Relaxed crystal structures

Ba2SrWO6 (C2/m), relaxed in r2SCAN+rVV10:
{"group": "I2/m", "cell": {"a": 6.121, "b": 6.008, "c": 8.515, "beta": 90.94}, "sites": [["Ba", "4i", 0.5063, 0, 0.2479], ["Sr", "2a", 0, 0, 0], ["W", "2c", 0, 0, 0.5], ["O", "4i", 0.0727, 0, 0.2809], ["O", "8j", 0.2825, 0.2742, -0.0404]]}

BaSrHf2O6 (Imm2), relaxed in r2SCAN+rVV10:
{"group": "Imm2", "cell": {"a": 5.837, "b": 8.218, "c": 5.849}, "sites": [["Ba", "2a", 0, 0, 0.5], ["Sr", "2b", 0, 0.5, 0.4919], ["Hf", "4d", 0, 0.2503, -0.001], ["O", "2a", 0, 0, 0.0422], ["O", "2b", 0, 0.5, -0.0654], ["O", "8e", 0.2428, 0.2785, 0.2575]]}

BaSrAu4O4 (I-4m2), relaxed in r2SCAN+rVV10:
{"group": "I-4m2", "cell": {"a": 5.852, "c": 10.469}, "sites": [["Ba", "2a", 0, 0, 0], ["Sr", "2c", 0, 0.5, 0.25], ["Au", "8i", 0.2511, 0, 0.3804], ["O", "4e", 0, 0, 0.2469], ["O", "4f", 0, 0.5, 0.4828]]}

BaSrHg2O4 (P-3m1), relaxed in r2SCAN+rVV10:
{"group": "P-3m1", "cell": {"a": 3.932, "c": 12.867}, "sites": [["Ba", "1a", 0, 0, 0], ["Sr", "1b", 0, 0, 0.5], ["Hg", "2d", "1/3", "2/3", 0.2578], ["O", "2d", "1/3", "2/3", 0.1055], ["O", "2d", "1/3", "2/3", 0.4103]]}

BaSrHf2O6 (I-42m), relaxed in r2SCAN+rVV10:
{"group": "I-42m", "cell": {"a": 5.804, "c": 8.321}, "sites": [["Ba", "2a", 0, 0, 0], ["Sr", "2b", 0, 0, 0.5], ["Hf", "4d", 0, 0.5, 0.25], ["O", "4c", 0, 0.5, 0], ["O", "8i", 0.2891, 0.2891, 0.2402]]}

BaSrHf2N4 (P4mm), relaxed in r2SCAN+rVV10:
{"group": "P4mm", "cell": {"a": 4.076, "c": 8.245}, "sites": [["Ba", "1a", 0, 0, 0.838], ["Sr", "1b", 0.5, 0.5, 0.1337], ["Hf", "1a", 0, 0, 0.3991], ["Hf", "1b", 0.5, 0.5, 0.5773], ["N", "1a", 0, 0, 0.159], ["N", "1b", 0.5, 0.5, 0.8176], ["N", "2c", 0.5, 0, 0.4882]]}

BaSrHf2O6 (Pmma), relaxed in r2SCAN+rVV10:
{"group": "Pmma", "cell": {"a": 5.833, "b": 8.221, "c": 5.852}, "sites": [["Ba", "2e", 0.25, 0, 0.2456], ["Sr", "2f", 0.25, 0.5, 0.2503], ["Hf", "4k", 0.25, 0.2544, 0.7504], ["O", "2e", 0.25, 0, 0.708], ["O", "2f", 0.25, 0.5, 0.8125], ["O", "4g", 0, 0.2304, 0], ["O", "4h", 0, 0.2851, 0.5]]}

BaSrHf2O6 (P42/mcm), relaxed in r2SCAN+rVV10:
{"group": "P4_2/mcm", "cell": {"a": 5.816, "c": 8.306}, "sites": [["Ba", "2b", 0, 0, 0.25], ["Sr", "2d", 0.5, 0.5, 0.25], ["Hf", "4f", 0, 0.5, 0], ["O", "4e", 0, 0.5, 0.25], ["O", "4i", 0.2891, 0.2891, 0], ["O", "4j", 0.2177, 0.2177, 0.5]]}
